Relaxed structures from a DFT study of the bcc Mo(110) / fcc Ir(111) junction

They can include metastable forms and reference structures, such as a clean host or a free molecule. Learned potentials proposed many of the starting structures, and made any amorphous part.

The stack (Ir75Mo69), relaxed in r2SCAN under constraints:
144
Lattice="8.1712 0 0 1.4377 11.8892 0 0 0 34" pbc="T T F"
Mo 1.51 0.425 6.5
Mo 4.531 1.274 6.5
Mo 7.552 2.123 6.5
Mo 2.402 2.972 6.5
Mo 5.423 3.822 6.5
Mo 8.444 4.671 6.5
Mo 3.294 5.52 6.5
Mo 6.315 6.369 6.5
Mo 1.165 7.218 6.5
Mo 4.186 8.068 6.5
Mo 7.207 8.917 6.5
Mo 2.056 9.766 6.5
Mo 5.077 10.615 6.5
Mo 8.098 11.465 6.5
Mo 0 0 8.74
Mo 3.021 0.849 8.74
Mo 6.042 1.698 8.74
Mo 0.892 2.548 8.74
Mo 3.913 3.397 8.74
Mo 6.934 4.246 8.74
Mo 1.783 5.095 8.74
Mo 4.804 5.945 8.74
Mo 7.825 6.794 8.74
Mo 2.675 7.643 8.74
Mo 5.696 8.492 8.74
Mo 8.717 9.341 8.74
Mo 3.567 10.191 8.74
Mo 6.588 11.04 8.74
Mo 1.496 0.42 10.968
Mo 4.517 1.276 10.981
Mo 7.547 2.122 10.977
Mo 2.396 2.971 10.964
Mo 5.421 3.823 10.977
Mo 8.447 4.672 10.969
Mo 3.3 5.533 10.979
Mo 6.328 6.368 10.983
Mo 1.178 7.221 10.985
Mo 4.201 8.074 10.975
Mo 7.222 8.91 11.003
Mo 2.056 9.762 10.985
Mo 5.068 10.617 11.001
Mo 8.085 11.46 10.98
Mo 2.969 0.87 13.213
Mo 5.995 1.685 13.199
Mo 0.857 2.546 13.198
Mo 3.891 3.423 13.2
Mo 6.933 4.239 13.211
Mo 1.806 5.084 13.2
Mo 4.841 5.965 13.202
Mo 7.875 6.778 13.224
Mo 2.721 7.678 13.235
Mo 5.737 8.491 13.225
Mo 3.558 10.195 13.244
Mo 6.575 11.028 13.21
Mo 9.566 11.863 13.203
Mo 8.745 9.341 13.268
Mo 1.288 0.351 15.39
Mo 4.443 1.339 15.396
Mo 7.481 2.087 15.434
Mo 2.306 2.958 15.449
Mo 5.368 3.798 15.431
Mo 8.51 4.667 15.445
Mo 3.382 5.593 15.435
Mo 1.314 7.202 15.403
Mo 5.062 10.736 15.429
Mo 6.351 6.269 15.483
Mo 4.37 8.19 15.457
Mo 7.294 8.79 15.493
Mo 7.943 11.407 15.472
Ir 7.579 0.413 17.631
Ir 0.706 2.78 17.642
Ir 2.024 5.11 17.627
Ir 3.33 7.483 17.649
Ir 4.834 0.346 17.732
Ir 2.152 0.372 17.727
Ir 6.206 2.734 17.709
Ir 3.535 2.766 17.675
Ir 4.818 5.197 17.663
Ir 7.491 5.167 17.742
Ir 6.132 7.592 17.723
Ir 2.107 9.931 17.719
Ir 8.808 7.591 17.764
Ir 4.77 9.842 17.757
Ir 7.571 9.973 17.755
Ir 0.722 1.206 19.935
Ir 3.444 1.216 19.948
Ir 2.076 3.575 19.919
Ir 7.506 3.571 19.937
Ir 3.422 5.94 19.939
Ir 8.867 5.953 19.933
Ir 2.07 8.325 19.928
Ir 3.469 10.705 19.936
Ir 6.155 1.186 19.951
Ir 4.788 3.595 19.954
Ir 6.137 5.965 19.976
Ir 4.785 8.299 19.98
Ir 7.505 8.331 19.997
Ir 6.188 10.682 19.968
Ir 8.94 10.709 19.958
Ir 2.061 1.996 22.157
Ir 4.79 1.994 22.161
Ir 7.507 1.988 22.156
Ir 0.703 4.364 22.153
Ir 3.42 4.367 22.159
Ir 6.158 4.371 22.163
Ir 2.065 6.748 22.153
Ir 4.78 6.738 22.176
Ir 7.522 6.744 22.172
Ir 3.438 9.125 22.166
Ir 6.161 9.125 22.179
Ir 8.895 9.127 22.172
Ir 2.113 11.51 22.166
Ir 4.825 11.503 22.157
Ir 7.566 11.499 22.16
Ir 2.033 0.409 24.353
Ir 4.757 0.409 24.353
Ir 7.481 0.409 24.353
Ir 0.686 2.787 24.353
Ir 3.41 2.787 24.353
Ir 6.134 2.787 24.353
Ir 2.063 5.164 24.353
Ir 4.787 5.164 24.353
Ir 7.511 5.164 24.353
Ir 3.44 7.542 24.353
Ir 6.164 7.542 24.353
Ir 8.888 7.542 24.353
Ir 2.094 9.92 24.353
Ir 4.817 9.92 24.353
Ir 7.541 9.92 24.353
Ir 0.674 1.204 26.566
Ir 3.398 1.204 26.566
Ir 6.121 1.204 26.566
Ir 2.051 3.582 26.566
Ir 4.775 3.582 26.566
Ir 7.498 3.582 26.566
Ir 3.428 5.96 26.566
Ir 6.152 5.96 26.566
Ir 8.875 5.96 26.566
Ir 2.081 8.338 26.566
Ir 4.805 8.338 26.566
Ir 7.529 8.338 26.566
Ir 3.458 10.716 26.566
Ir 6.182 10.716 26.566
Ir 8.906 10.716 26.566

One of the parted halves (Mo70), relaxed in r2SCAN with the first 28 atoms held:
70
Lattice="8.1712 0 0 1.4377 11.8892 0 0 0 34" pbc="T T F"
Mo 1.51 0.425 6.5
Mo 4.531 1.274 6.5
Mo 7.552 2.123 6.5
Mo 2.402 2.972 6.5
Mo 5.423 3.822 6.5
Mo 8.444 4.671 6.5
Mo 3.294 5.52 6.5
Mo 6.315 6.369 6.5
Mo 1.165 7.218 6.5
Mo 4.186 8.068 6.5
Mo 7.207 8.917 6.5
Mo 2.056 9.766 6.5
Mo 5.077 10.615 6.5
Mo 8.098 11.465 6.5
Mo 0 0 8.74
Mo 3.021 0.849 8.74
Mo 6.042 1.698 8.74
Mo 0.892 2.548 8.74
Mo 3.913 3.397 8.74
Mo 6.934 4.246 8.74
Mo 1.783 5.095 8.74
Mo 4.804 5.945 8.74
Mo 7.825 6.794 8.74
Mo 2.675 7.643 8.74
Mo 5.696 8.492 8.74
Mo 8.717 9.341 8.74
Mo 3.567 10.191 8.74
Mo 6.588 11.04 8.74
Mo 1.51 0.424 10.981
Mo 4.531 1.274 10.981
Mo 7.552 2.123 10.981
Mo 2.402 2.972 10.981
Mo 5.423 3.821 10.981
Mo 8.444 4.671 10.981
Mo 3.294 5.52 10.981
Mo 6.315 6.369 10.98
Mo 1.164 7.218 10.981
Mo 4.185 8.068 10.98
Mo 7.206 8.917 10.981
Mo 2.056 9.766 10.981
Mo 5.077 10.615 10.981
Mo 8.098 11.465 10.981
Mo 0 0 13.232
Mo 3.021 0.849 13.232
Mo 6.042 1.698 13.232
Mo 0.892 2.548 13.232
Mo 3.912 3.397 13.232
Mo 6.933 4.246 13.232
Mo 1.783 5.095 13.232
Mo 4.804 5.945 13.232
Mo 7.825 6.794 13.232
Mo 2.675 7.643 13.232
Mo 5.696 8.492 13.232
Mo 8.717 9.342 13.232
Mo 3.567 10.191 13.232
Mo 6.587 11.04 13.232
Mo 1.51 0.425 15.365
Mo 4.531 1.273 15.366
Mo 7.552 2.123 15.366
Mo 2.402 2.971 15.366
Mo 5.422 3.821 15.365
Mo 8.444 4.67 15.365
Mo 3.293 5.521 15.365
Mo 6.314 6.369 15.366
Mo 1.164 7.219 15.366
Mo 4.185 8.067 15.366
Mo 7.206 8.917 15.365
Mo 2.056 9.766 15.365
Mo 5.076 10.615 15.365
Mo 8.099 11.464 15.366

One of the parted halves (Ir75), relaxed in r2SCAN with the first 30 atoms held:
75
Lattice="8.1712 0 0 1.4377 11.8892 0 0 0 34" pbc="T T F"
Ir 1.132 0.903 24.401
Ir 3.856 0.903 24.401
Ir 6.579 0.903 24.401
Ir 2.509 3.281 24.401
Ir 5.233 3.281 24.401
Ir 7.956 3.281 24.401
Ir 1.162 5.659 24.401
Ir 3.886 5.659 24.401
Ir 6.61 5.659 24.401
Ir 2.539 8.036 24.401
Ir 5.263 8.036 24.401
Ir 7.987 8.036 24.401
Ir 3.916 10.414 24.401
Ir 6.64 10.414 24.401
Ir 9.364 10.414 24.401
Ir 2.496 1.699 26.614
Ir 5.22 1.699 26.614
Ir 7.944 1.699 26.614
Ir 1.15 4.077 26.614
Ir 3.873 4.077 26.614
Ir 6.597 4.077 26.614
Ir 2.527 6.454 26.614
Ir 5.25 6.454 26.614
Ir 7.974 6.454 26.614
Ir 1.18 8.832 26.614
Ir 3.904 8.832 26.614
Ir 6.628 8.832 26.614
Ir 2.557 11.21 26.614
Ir 5.281 11.21 26.614
Ir 8.005 11.21 26.614
Ir 1.145 0.891 17.827
Ir 3.869 0.891 17.828
Ir 6.593 0.891 17.827
Ir 2.521 3.268 17.827
Ir 5.245 3.267 17.827
Ir 7.968 3.268 17.828
Ir 1.176 5.646 17.827
Ir 3.901 5.645 17.828
Ir 6.624 5.646 17.827
Ir 2.552 8.024 17.826
Ir 5.274 8.024 17.826
Ir 7.998 8.023 17.827
Ir 3.93 10.403 17.827
Ir 6.653 10.402 17.827
Ir 9.375 10.402 17.826
Ir 2.51 1.688 19.989
Ir 5.233 1.688 19.99
Ir 7.957 1.688 19.989
Ir 1.162 4.066 19.99
Ir 3.886 4.066 19.988
Ir 6.609 4.066 19.989
Ir 2.539 6.444 19.989
Ir 5.263 6.445 19.989
Ir 7.987 6.444 19.989
Ir 1.193 8.822 19.989
Ir 3.916 8.822 19.988
Ir 6.64 8.821 19.989
Ir 2.569 11.2 19.988
Ir 5.293 11.199 19.989
Ir 8.016 11.199 19.989
Ir 2.494 0.107 22.2
Ir 5.217 0.107 22.2
Ir 7.941 0.106 22.2
Ir 1.147 2.484 22.2
Ir 3.871 2.485 22.201
Ir 6.595 2.485 22.201
Ir 2.524 4.863 22.2
Ir 5.248 4.862 22.2
Ir 7.972 4.862 22.2
Ir 1.177 7.241 22.2
Ir 3.901 7.24 22.2
Ir 6.625 7.24 22.2
Ir 2.555 9.618 22.2
Ir 5.278 9.618 22.2
Ir 8.002 9.618 22.2
